Relaxed structures from a DFT study of C on As's site at the antiphase boundary on (110) in AlAs (F-43m)

They can include metastable forms and reference structures, such as a clean host or a free molecule. Learned potentials proposed many of the starting structures, and made any amorphous part.

A guest at one site (Al108As107C, charge -1), relaxed in r2SCAN:
216
Lattice="0 11.3577 0 -12.0466 0 0 0 0 36.3408" pbc="T T T"
Al -6.023 3.05 0.948
Al -2.009 3.05 0.948
As -12.044 4.462 0.928
As -8.035 4.462 0.928
As -4.016 4.479 0.929
Al -10.039 8.713 0.944
As -12.045 10.136 0.922
As -8.034 10.136 0.922
As -4.016 10.124 0.924
Al -10.039 3.036 1.003
Al -6.034 8.709 0.954
Al -1.998 8.709 0.954
Al -12.027 0.207 2.929
Al -8.051 0.207 2.929
Al -4.016 0.224 2.909
Al -4.016 5.91 2.941
As -10.039 1.635 3.034
As -6.032 1.626 2.952
As -2 1.626 2.952
Al -12.022 5.841 2.969
Al -8.057 5.841 2.969
As -10.039 7.296 2.962
As -6.055 7.299 2.983
As -1.977 7.299 2.983
As -11.978 4.383 4.939
As -8.101 4.383 4.939
As -4.016 4.465 4.904
Al -10.039 8.784 4.942
As -4.016 10.163 4.89
Al -6.038 3.068 4.979
Al -1.994 3.068 4.979
Al -6.057 8.803 4.963
Al -1.975 8.803 4.963
As -12.018 10.226 4.964
As -8.061 10.226 4.964
Al -10.039 2.802 5.287
As -6.114 1.499 6.907
As -1.918 1.499 6.907
C -10.039 1.568 6.881
As -10.039 7.224 6.886
As -6.032 7.237 6.884
As -2 7.237 6.884
Al -4.016 0.11 6.977
Al -11.664 0.348 6.984
Al -8.415 0.348 6.984
Al -8.031 5.76 6.972
Al -4.016 5.788 6.979
Al -0.001 5.76 6.972
As -10.039 2.553 8.715
Al -12.002 4.12 8.9
Al -8.076 4.12 8.9
Al -4.016 4.186 8.942
Al -4.016 9.871 8.941
Al -11.972 9.962 8.872
Al -8.107 9.962 8.872
As -6.024 2.73 9.036
As -2.008 2.73 9.036
As -10.039 8.403 9.045
As -6.076 8.473 9.007
As -1.956 8.473 9.007
Al -10.039 1.202 10.855
Al -6.058 6.89 10.946
Al -1.974 6.89 10.946
Al -6.028 1.196 10.987
Al -2.004 1.196 10.987
As -12.033 5.434 11.008
As -8.046 5.434 11.008
As -4.016 5.511 11.022
Al -10.039 6.857 10.981
As -12.044 11.15 11.039
As -8.035 11.15 11.039
As -4.016 11.15 11.05
As -10.039 2.621 12.926
As -6.018 2.643 12.998
As -2.014 2.643 12.998
Al -12.04 4.047 13.013
Al -8.039 4.047 13.013
Al -4.016 4.075 13.011
As -10.039 8.305 12.996
As -6.033 8.302 12.988
As -1.999 8.302 12.988
Al -12.044 9.731 13.02
Al -8.035 9.731 13.02
Al -4.016 9.716 13.02
Al -10.039 1.216 14.966
Al -6.019 1.214 15.007
Al -2.013 1.214 15.007
As -12.044 5.465 15.028
As -8.035 5.465 15.028
As -4.016 5.475 15.035
Al -10.039 6.89 15.012
Al -6.028 6.888 15.007
Al -2.004 6.888 15.007
As -4.016 11.141 15.031
As -8.031 11.153 15.029
As -0.001 11.153 15.029
As -10.039 2.621 17.013
As -6.023 2.625 17.038
As -2.009 2.625 17.038
Al -8.033 4.047 17.027
Al 0.001 4.047 17.027
Al -4.016 4.05 17.031
As -10.039 8.308 17.038
As -6.027 8.306 17.035
As -2.005 8.306 17.035
Al -8.033 9.734 17.029
Al -4.016 9.727 17.032
Al 0.001 9.734 17.029
Al -10.039 1.21 19.039
As -8.033 5.463 19.04
As -4.016 5.467 19.043
As 0.001 5.463 19.04
As -8.032 11.145 19.043
As -4.016 11.142 19.044
As 0 11.145 19.043
Al -6.023 1.208 19.053
Al -2.009 1.208 19.053
Al -10.039 6.887 19.052
Al -6.026 6.887 19.05
Al -2.006 6.887 19.05
Al -8.032 4.043 21.042
Al -4.016 4.045 21.044
Al 0 4.043 21.042
Al -8.032 9.723 21.043
Al -4.016 9.721 21.044
Al 0 9.723 21.043
As -10.039 2.622 21.075
As -6.023 2.624 21.083
As -2.009 2.624 21.083
As -10.039 8.302 21.083
As -6.025 8.301 21.082
As -2.007 8.301 21.082
As -8.032 5.452 23.046
As -4.016 5.453 23.046
As 0 5.452 23.046
As -8.032 11.132 23.046
As -4.016 11.131 23.046
As 0 11.132 23.046
Al -10.039 1.184 23.088
Al -6.024 1.182 23.091
Al -2.009 1.182 23.091
Al -10.039 6.861 23.091
Al -6.025 6.861 23.091
Al -2.008 6.861 23.091
As -10.039 2.71 25.064
As -6.024 2.71 25.064
As -2.008 2.71 25.064
As -10.039 8.389 25.064
As -6.024 8.389 25.064
As -2.008 8.389 25.064
Al -8.032 4.173 25.154
Al -4.016 4.174 25.154
Al 0 4.173 25.154
Al -8.032 9.853 25.154
Al -4.016 9.852 25.154
Al 0 9.853 25.154
Al -8.032 0.076 27.144
Al -4.016 0.076 27.144
Al 0 0.076 27.144
Al -8.032 5.754 27.145
Al -4.016 5.755 27.144
Al 0 5.754 27.145
As -10.039 1.54 27.235
As -6.024 1.539 27.233
As -2.008 1.539 27.233
As -10.039 7.218 27.233
As -6.024 7.218 27.233
As -2.008 7.218 27.233
Al -10.039 3.067 29.213
Al -6.024 3.068 29.208
Al -2.009 3.068 29.208
Al -10.039 8.746 29.207
Al -6.025 8.746 29.208
Al -2.007 8.746 29.208
As -8.032 4.476 29.252
As -4.016 4.478 29.251
As 0 4.476 29.252
As -8.032 10.156 29.251
As -4.016 10.154 29.25
As 0 10.156 29.251
As -10.039 1.629 31.224
As -6.023 1.627 31.213
As -2.009 1.627 31.213
As -10.039 7.306 31.214
As -6.025 7.306 31.215
As -2.007 7.306 31.215
Al -8.032 0.208 31.255
Al -4.016 0.206 31.254
Al 0 0.208 31.255
Al -8.032 5.884 31.257
Al -4.016 5.886 31.255
Al 0 5.884 31.257
Al -6.023 3.04 33.247
Al -2.009 3.04 33.247
Al -10.039 8.724 33.244
Al -6.026 8.723 33.247
Al -2.006 8.723 33.247
Al -10.039 3.039 33.265
As -8.031 4.461 33.257
As -4.016 4.464 33.253
As -0.001 4.461 33.257
As -8.032 10.147 33.255
As -4.016 10.142 33.252
As 0 10.147 33.255
Al -12.045 0.204 35.272
Al -8.033 0.204 35.272
Al -4.016 0.194 35.269
As -10.039 1.631 35.291
As -6.021 1.625 35.262
As -2.011 1.625 35.262
Al -12.045 5.878 35.27
Al -8.034 5.878 35.27
Al -4.016 5.882 35.264
As -10.039 7.302 35.253
As -6.026 7.302 35.259
As -2.006 7.302 35.259

A guest at one site (Al108As107C, charge -1), relaxed in r2SCAN:
216
Lattice="0 11.3577 0 -12.0466 0 0 0 0 36.3408" pbc="T T T"
Al -10.062 3.056 0.949
Al -6.024 3.065 0.933
Al -1.986 3.056 0.949
As -8.038 4.472 0.92
As -4.009 4.472 0.92
As -0.001 10.142 0.921
As -0.001 4.491 1.015
Al -10.064 8.691 0.979
Al -1.984 8.691 0.979
Al -6.024 8.762 0.955
As -8.064 10.152 0.951
As -3.984 10.152 0.951
Al -0.001 0.24 2.904
Al -8.068 0.27 2.935
Al -3.98 0.27 2.935
As -6.024 1.641 2.942
Al -8.042 5.904 2.933
Al -4.006 5.904 2.933
As -6.024 7.314 2.942
As -10.08 1.701 3
As -1.968 1.702 3
As -10.103 7.234 2.981
As -1.945 7.234 2.981
Al -0.001 5.651 3.256
Al -6.024 3.102 4.933
Al -10.393 3.333 4.912
Al -1.655 3.333 4.912
As -8.111 4.446 4.878
As -3.937 4.446 4.878
C -0.001 4.47 4.864
Al -10.043 8.741 4.928
Al -2.004 8.741 4.928
Al -6.024 8.781 4.927
As -8.045 10.168 4.887
As -4.003 10.168 4.887
As -0.001 10.161 4.884
Al 0 5.506 6.604
As -10.084 1.648 6.815
As -1.964 1.648 6.815
As -10.087 7.15 6.829
As -1.96 7.149 6.829
Al -8.089 0.155 6.946
Al -3.959 0.155 6.946
As -6.024 1.548 6.882
Al -8.038 5.771 6.942
Al -4.01 5.771 6.942
As -6.024 7.228 6.868
Al -0.001 0.129 6.965
Al 0 4.193 8.83
Al -8.038 4.185 8.931
Al -4.009 4.185 8.931
Al -0.001 9.85 8.912
Al -8.074 9.867 8.899
Al -3.974 9.867 8.899
As -10.049 2.726 9.03
As -6.024 2.728 9.041
As -1.998 2.726 9.03
As -10.062 8.357 8.985
As -6.024 8.442 9.006
As -1.986 8.357 8.985
Al -10.042 1.183 10.974
Al -6.024 1.171 10.977
Al -2.005 1.183 10.974
As -8.026 5.473 11.039
As -4.022 5.473 11.039
As -0.001 5.455 10.977
Al -10.045 6.865 10.971
Al -6.024 6.893 10.971
Al -2.002 6.865 10.971
As -8.039 11.124 11.031
As -4.008 11.124 11.031
As 0 11.125 11.033
As -10.039 2.627 12.99
As -6.024 2.618 12.994
As -2.009 2.627 12.99
Al -8.028 4.046 13.021
Al -4.02 4.047 13.021
Al -0.001 4.048 12.985
As -10.041 8.299 12.995
As -6.024 8.307 13.004
As -2.006 8.299 12.995
Al -8.035 9.721 13.027
Al -4.013 9.721 13.027
Al 0 9.721 13.027
Al -10.04 1.211 15.011
Al -6.024 1.205 15.015
Al -2.007 1.211 15.011
As -8.031 5.461 15.037
As -4.017 5.461 15.037
As 0 5.458 15.014
Al -10.04 6.881 15.011
Al -6.024 6.883 15.017
Al -2.007 6.881 15.011
As -8.034 11.144 15.036
As -4.013 11.144 15.036
As 0 11.145 15.036
As -10.04 2.622 17.042
As -6.024 2.62 17.044
As -2.008 2.622 17.042
Al -8.031 4.045 17.039
Al -4.016 4.045 17.039
Al 0 4.047 17.025
As -10.04 8.298 17.039
As -6.024 8.301 17.043
As -2.007 8.298 17.039
Al -8.033 9.724 17.036
Al -4.014 9.724 17.036
Al 0 9.725 17.036
As -8.031 5.462 19.049
As -4.016 5.462 19.049
As 0 5.46 19.042
As -8.033 11.139 19.048
As -4.015 11.139 19.048
As 0 11.139 19.048
Al -10.04 1.205 19.059
Al -6.024 1.203 19.06
Al -2.007 1.205 19.059
Al -10.04 6.883 19.058
Al -6.024 6.884 19.06
Al -2.008 6.883 19.058
Al 0 4.042 21.048
As -10.04 2.621 21.088
As -6.024 2.62 21.089
As -2.008 2.621 21.088
Al -8.031 4.041 21.051
Al -4.016 4.041 21.051
As -10.04 8.298 21.088
As -6.024 8.3 21.089
As -2.008 8.298 21.089
Al -8.032 9.72 21.051
Al -4.015 9.72 21.051
Al 0 9.719 21.051
Al -10.04 1.182 23.099
Al -6.024 1.18 23.1
Al -2.008 1.182 23.099
As 0 5.45 23.052
As -8.031 5.451 23.052
As -4.016 5.451 23.052
Al -10.04 6.859 23.1
Al -6.024 6.86 23.1
Al -2.008 6.859 23.1
As -8.032 11.13 23.053
As -4.015 11.13 23.053
As 0 11.13 23.052
As -10.039 2.71 25.071
As -6.024 2.709 25.071
As -2.008 2.71 25.071
As -10.04 8.388 25.072
As -6.024 8.39 25.071
As -2.008 8.388 25.072
Al -8.031 4.174 25.162
Al -4.016 4.174 25.162
Al 0 4.174 25.165
Al -8.032 9.852 25.163
Al -4.015 9.852 25.163
Al 0 9.852 25.162
Al -8.033 0.077 27.153
Al -4.015 0.077 27.153
Al -0.001 0.077 27.151
As -10.04 1.541 27.241
As -6.024 1.539 27.241
As -2.008 1.541 27.241
Al -8.031 5.756 27.152
Al -4.017 5.756 27.152
Al -0.001 5.754 27.159
As -10.039 7.219 27.242
As -6.024 7.221 27.241
As -2.008 7.219 27.242
Al -10.04 3.072 29.216
Al -6.024 3.069 29.215
Al -2.008 3.072 29.216
Al -10.04 8.747 29.218
Al -2.007 8.747 29.218
Al -6.024 8.751 29.216
As -8.031 4.479 29.257
As -4.017 4.479 29.257
As -0.001 4.481 29.27
As -8.033 10.158 29.26
As -4.014 10.158 29.26
As -0.001 10.158 29.257
As -10.04 1.635 31.223
As -6.024 1.629 31.22
As -2.007 1.635 31.223
As -10.039 7.307 31.224
As -6.024 7.31 31.22
As -2.008 7.307 31.224
Al -8.034 0.212 31.264
Al -4.014 0.212 31.264
Al -0.001 0.213 31.26
Al -8.03 5.888 31.263
Al -4.018 5.888 31.262
Al -0.001 5.887 31.284
Al -6.024 3.041 33.256
Al -10.041 3.052 33.258
Al -2.007 3.052 33.258
As -8.028 4.47 33.262
As -4.02 4.47 33.262
As -0.001 4.477 33.296
Al -10.041 8.725 33.256
Al -6.024 8.73 33.251
Al -2.007 8.725 33.256
As -8.034 10.148 33.261
As -4.013 10.148 33.261
As -0.001 10.147 33.254
Al -8.043 0.2 35.281
Al -4.005 0.2 35.281
Al -0.001 0.204 35.267
As -10.042 1.631 35.264
As -6.024 1.616 35.267
As -2.006 1.631 35.264
Al -8.029 5.894 35.274
Al -4.019 5.894 35.274
Al -0.001 5.884 35.334
As -10.041 7.309 35.27
As -6.024 7.328 35.27
As -2.007 7.309 35.27

A guest at one site (Al108As107C, charge -1), relaxed in r2SCAN:
216
Lattice="0 11.3577 0 -12.0466 0 0 0 0 36.3408" pbc="T T T"
Al -6.036 3.068 0.945
Al -1.996 3.068 0.945
As -11.982 4.398 0.942
As -8.096 4.398 0.942
As -4.016 4.477 0.91
Al -10.039 8.767 0.925
As -4.016 10.161 0.908
Al -6.065 8.794 0.954
Al -1.967 8.794 0.954
As -12.007 10.235 0.972
As -8.072 10.235 0.972
Al -10.039 2.816 1.262
Al -4.016 0.253 2.888
Al -11.695 0.484 2.891
Al -8.383 0.484 2.891
C -10.039 1.642 2.907
As -6.101 1.61 2.923
As -1.931 1.61 2.923
Al -12.041 5.878 2.892
Al -8.037 5.878 2.892
Al -4.016 5.922 2.893
As -10.039 7.314 2.927
As -6.04 7.32 2.93
As -1.992 7.32 2.93
Al -10.039 2.825 4.544
As -11.978 4.398 4.83
As -8.101 4.398 4.83
As -12.004 10.247 4.797
As -8.075 10.247 4.798
Al -6.037 3.087 4.886
Al -1.995 3.087 4.886
As -4.016 4.482 4.866
Al -10.039 8.791 4.911
Al -6.065 8.822 4.881
Al -1.967 8.822 4.881
As -4.016 10.174 4.864
As -10.039 1.527 6.778
As -6.053 7.235 6.825
As -1.979 7.235 6.825
Al -12.031 0.075 6.944
Al -8.048 0.075 6.944
As -6.032 1.545 6.862
As -2 1.545 6.862
Al -12.024 5.727 6.91
Al -8.054 5.727 6.91
Al -4.016 5.801 6.934
As -10.039 7.22 6.854
Al -4.016 0.099 6.96
Al -8.032 4.174 8.916
Al -4.016 4.197 8.921
Al 0 4.174 8.916
Al -8.03 9.847 8.926
Al -4.016 9.84 8.922
Al -0.002 9.847 8.926
As -10.039 2.709 8.958
As -6.018 2.723 9.024
As -2.014 2.723 9.024
As -10.039 8.384 9.026
As -6.03 8.377 9.014
As -2.002 8.377 9.014
Al -10.039 1.189 10.945
Al -6.02 1.184 10.981
Al -2.012 1.184 10.981
As -12.044 5.446 11.036
As -8.034 5.446 11.036
As -4.016 5.453 11.047
Al -10.039 6.857 10.986
Al -6.027 6.855 10.982
Al -2.005 6.855 10.982
As -8.032 11.136 11.034
As -4.016 11.124 11.036
As 0 11.136 11.034
As -10.039 2.614 12.984
As -6.023 2.617 13.004
As -2.009 2.617 13.004
Al -8.033 4.036 13.029
Al -4.016 4.037 13.036
Al 0.001 4.036 13.029
As -10.039 8.3 13.001
As -6.027 8.299 12.998
As -2.005 8.299 12.998
Al -8.033 9.724 13.028
Al -4.016 9.717 13.031
Al 0.001 9.724 13.028
Al -10.039 1.203 15.011
Al -6.023 1.201 15.023
Al -2.009 1.201 15.023
As -8.032 5.458 15.039
As -4.016 5.462 15.043
As 0 5.458 15.039
Al -10.039 6.882 15.02
Al -6.025 6.882 15.019
Al -2.007 6.882 15.019
As -8.032 11.139 15.041
As -4.016 11.136 15.042
As 0 11.139 15.041
As -10.039 2.618 17.042
As -6.023 2.619 17.048
As -2.009 2.619 17.048
Al -8.032 4.043 17.043
Al -4.016 4.044 17.045
Al 0 4.043 17.043
As -10.039 8.297 17.048
As -6.025 8.297 17.047
As -2.007 8.297 17.047
Al -8.032 9.722 17.044
Al -4.016 9.72 17.045
Al 0 9.722 17.044
Al -10.039 1.203 19.064
Al -6.024 1.203 19.067
Al -2.008 1.203 19.067
As -8.032 5.459 19.054
As -4.016 5.46 19.055
As 0 5.459 19.054
Al -10.039 6.881 19.067
Al -6.024 6.882 19.067
Al -2.008 6.881 19.067
As -8.032 11.139 19.054
As -4.016 11.138 19.054
As 0 11.139 19.054
As -10.039 2.618 21.094
As -6.024 2.619 21.095
As -2.008 2.619 21.095
Al -8.032 4.04 21.059
Al -4.016 4.04 21.059
Al 0 4.04 21.059
As -10.039 8.298 21.095
As -6.024 8.298 21.095
As -2.008 8.298 21.095
Al -8.032 9.719 21.059
Al -4.016 9.718 21.059
Al 0 9.72 21.059
Al -10.039 1.182 23.11
Al -6.023 1.181 23.107
Al -2.008 1.181 23.107
As -8.032 5.45 23.059
As 0 5.45 23.059
As -4.016 5.451 23.058
Al -10.039 6.859 23.107
Al -6.024 6.859 23.108
Al -2.007 6.86 23.108
As -8.032 11.13 23.058
As -4.016 11.129 23.058
As 0 11.13 23.058
As -10.039 2.71 25.083
As -6.023 2.711 25.076
As -2.008 2.711 25.076
As -10.039 8.388 25.076
As -6.024 8.389 25.078
As -2.007 8.389 25.078
Al -8.031 4.174 25.171
Al -4.016 4.175 25.169
Al 0 4.174 25.171
Al -8.032 9.853 25.169
Al -4.016 9.852 25.169
Al 0 9.853 25.169
Al -8.032 0.079 27.159
Al -4.016 0.077 27.158
Al 0 0.079 27.159
As -6.023 1.541 27.246
As -2.008 1.541 27.246
Al -8.032 5.756 27.162
Al -4.016 5.758 27.159
Al 0 5.756 27.162
As -10.039 7.221 27.247
As -6.025 7.221 27.249
As -2.007 7.221 27.249
As -10.039 1.541 27.256
Al -10.039 3.068 29.242
Al -6.022 3.07 29.223
Al -2.01 3.07 29.223
Al -10.039 8.755 29.221
Al -6.026 8.753 29.225
Al -2.006 8.753 29.225
As -8.031 4.477 29.266
As -4.016 4.481 29.263
As 0 4.477 29.266
As -8.032 10.165 29.265
As -4.016 10.158 29.263
As 0.001 10.165 29.265
As -6.02 1.634 31.228
As -2.012 1.634 31.228
As -10.039 7.31 31.219
As -6.026 7.311 31.227
As -2.005 7.311 31.227
Al -8.033 0.218 31.273
Al -4.016 0.207 31.271
Al 0.001 0.218 31.273
As -10.039 1.64 31.261
Al -12.045 5.89 31.27
Al -8.033 5.89 31.27
Al -4.016 5.895 31.266
Al -10.039 3.05 33.317
Al -6.02 3.06 33.259
Al -2.011 3.06 33.259
As -8.033 4.473 33.268
As -4.016 4.493 33.272
As 0.001 4.473 33.268
Al -10.039 8.726 33.252
Al -6.035 8.722 33.266
Al -1.997 8.722 33.266
As -4.016 10.135 33.265
As -12.044 10.15 33.262
As -8.034 10.15 33.263
Al -12.025 0.217 35.273
Al -8.053 0.217 35.273
Al -4.016 0.227 35.257
As -6.03 1.637 35.259
As -2.002 1.637 35.259
As -10.039 1.653 35.35
Al -12.022 5.856 35.303
Al -8.057 5.856 35.303
Al -4.016 5.928 35.283
As -10.039 7.312 35.266
As -6.057 7.32 35.294
As -1.975 7.32 35.294

A guest at one site (Al108As107C, charge -1), relaxed in r2SCAN:
216
Lattice="0 11.3577 0 -12.0466 0 0 0 0 36.3408" pbc="T T T"
Al -6.024 3.089 0.906
Al -10.39 3.32 0.901
Al -1.658 3.32 0.901
As -8.108 4.45 0.891
As -3.939 4.45 0.891
C 0 4.478 0.89
Al -10.044 8.719 0.905
Al -2.003 8.719 0.905
Al -6.024 8.761 0.906
As -8.046 10.161 0.89
As -4.001 10.161 0.89
As 0 10.155 0.89
Al 0 5.648 2.527
Al -8.072 0.279 2.844
Al -3.975 0.279 2.844
As -10.08 1.716 2.844
As -1.967 1.716 2.844
Al -8.044 5.909 2.85
Al -4.003 5.909 2.85
Al 0 0.25 2.871
As -6.024 1.644 2.909
As -10.106 7.235 2.87
As -1.941 7.235 2.87
As -6.024 7.317 2.909
As 0 4.501 4.757
As -8.067 10.167 4.818
As -3.98 10.167 4.818
As 0 10.157 4.847
Al -10.061 3.081 4.886
Al -6.024 3.09 4.902
Al -1.986 3.08 4.886
As -8.038 4.484 4.853
As -4.009 4.484 4.853
Al -10.065 8.716 4.853
Al -1.982 8.716 4.853
Al -6.024 8.795 4.875
Al -8.043 0.07 6.934
Al -4.004 0.07 6.934
Al 0 0.076 6.948
As -10.042 1.542 6.859
As -6.024 1.528 6.854
As -2.006 1.542 6.859
Al 0 5.749 6.88
Al -8.024 5.768 6.944
Al -4.023 5.768 6.944
As -10.04 7.216 6.852
As -6.024 7.246 6.85
As -2.008 7.216 6.852
Al -8.025 4.176 8.929
Al -4.021 4.176 8.929
Al 0 4.176 8.894
Al -8.034 9.851 8.929
Al -4.013 9.851 8.929
Al 0 9.851 8.934
As -10.038 2.716 9.024
As -6.023 2.701 9.023
As -2.008 2.716 9.024
As -10.04 8.386 9.022
As -6.023 8.394 9.03
As -2.006 8.386 9.022
Al -10.039 1.185 10.989
Al -6.023 1.178 10.99
Al -2.007 1.185 10.989
As -8.03 5.45 11.046
As -4.016 5.45 11.046
As 0 5.447 11.022
Al -10.039 6.857 10.985
Al -6.023 6.86 10.991
Al -2.007 6.857 10.985
As -8.034 11.131 11.043
As -4.013 11.131 11.043
As 0 11.133 11.045
As -10.039 2.62 13.008
As -6.023 2.617 13.008
As -2.007 2.62 13.008
Al -8.03 4.039 13.04
Al -4.016 4.039 13.04
Al 0 4.042 13.026
As -10.04 8.296 13.005
As -6.023 8.299 13.008
As -2.007 8.296 13.004
Al -8.033 9.718 13.037
Al -4.014 9.718 13.037
Al 0 9.719 13.038
Al -10.039 1.203 15.029
Al -6.023 1.201 15.029
Al -2.007 1.203 15.029
As -8.03 5.46 15.048
As -4.016 5.46 15.048
As 0 5.459 15.041
Al -10.039 6.881 15.028
Al -6.023 6.882 15.03
Al -2.007 6.881 15.028
As -8.032 11.138 15.047
As -4.014 11.138 15.047
As 0 11.138 15.048
Al 0 4.043 17.049
As -10.039 2.619 17.054
As -6.023 2.618 17.054
As -2.007 2.619 17.054
Al -8.031 4.043 17.053
Al -4.016 4.043 17.053
As -10.039 8.296 17.054
As -6.023 8.298 17.054
As -2.007 8.296 17.054
Al -8.032 9.722 17.052
Al -4.015 9.722 17.052
Al 0 9.721 17.053
Al -10.039 1.203 19.075
Al -6.023 1.202 19.075
Al -2.007 1.203 19.075
As -8.031 5.459 19.061
As -4.015 5.459 19.061
As 0 5.458 19.061
Al -10.039 6.881 19.075
Al -6.023 6.882 19.075
Al -2.007 6.881 19.075
As -8.031 11.138 19.061
As -4.015 11.138 19.061
As 0 11.138 19.061
As -10.039 2.62 21.101
As -6.023 2.618 21.101
As -2.007 2.62 21.101
Al -8.03 4.04 21.067
Al -4.016 4.04 21.067
Al 0 4.041 21.07
As -10.039 8.297 21.101
As -6.023 8.298 21.1
As -2.007 8.297 21.101
Al -8.031 9.718 21.067
Al -4.014 9.718 21.067
Al 0 9.718 21.066
Al -10.039 1.181 23.115
Al -6.023 1.179 23.115
Al -2.007 1.181 23.115
As 0 5.45 23.072
As -8.03 5.451 23.064
As -4.016 5.451 23.064
Al -10.039 6.859 23.117
Al -6.023 6.861 23.115
Al -2.007 6.859 23.117
As -8.032 11.129 23.065
As -4.014 11.129 23.065
As 0 11.129 23.064
As -10.039 2.711 25.082
As -6.023 2.709 25.082
As -2.007 2.711 25.082
As -10.04 8.387 25.086
As -6.023 8.392 25.083
As -2.006 8.387 25.086
Al -8.03 4.173 25.176
Al -4.016 4.173 25.176
Al 0 4.174 25.188
Al -8.033 9.853 25.179
Al -4.013 9.853 25.179
Al 0 9.853 25.177
Al -8.035 0.08 27.168
Al -4.012 0.08 27.168
Al 0 0.082 27.164
Al -8.029 5.755 27.166
Al -4.017 5.755 27.166
Al 0 5.75 27.19
As -10.04 1.547 27.255
As -6.023 1.539 27.252
As -2.007 1.547 27.255
As -10.039 7.216 27.256
As -6.023 7.22 27.252
As -2.008 7.216 27.256
Al -10.041 3.078 29.233
Al -6.023 3.066 29.231
Al -2.006 3.078 29.233
Al -10.041 8.748 29.232
Al -2.006 8.748 29.232
Al -6.023 8.754 29.227
As -8.027 4.483 29.271
As -4.02 4.483 29.271
As 0 4.489 29.308
As -8.034 10.158 29.269
As -4.013 10.158 29.269
As 0 10.158 29.262
As -10.042 1.632 31.227
As -6.023 1.617 31.231
As -2.005 1.633 31.227
As -10.041 7.312 31.236
As -6.023 7.332 31.238
As -2.006 7.312 31.236
Al -8.042 0.205 31.28
Al -4.004 0.205 31.279
Al 0 0.209 31.267
Al -8.028 5.901 31.274
Al -4.019 5.901 31.274
Al 0 5.892 31.336
Al -6.024 3.068 33.241
Al -10.061 3.058 33.256
Al -1.986 3.058 33.256
As -8.038 4.475 33.259
As -4.009 4.475 33.259
Al -10.064 8.696 33.29
Al -1.983 8.696 33.29
Al -6.024 8.768 33.268
As 0 10.149 33.263
As -8.064 10.157 33.291
As -3.983 10.157 33.291
As 0 4.492 33.354
Al 0 0.247 35.248
As -6.024 1.646 35.247
As -6.023 7.318 35.249
Al -8.071 0.275 35.275
Al -3.976 0.275 35.275
As -10.08 1.715 35.307
As -1.967 1.715 35.307
Al -8.043 5.906 35.271
Al -4.004 5.906 35.271
As -10.104 7.238 35.284
As -1.942 7.237 35.284
Al 0 5.647 35.594
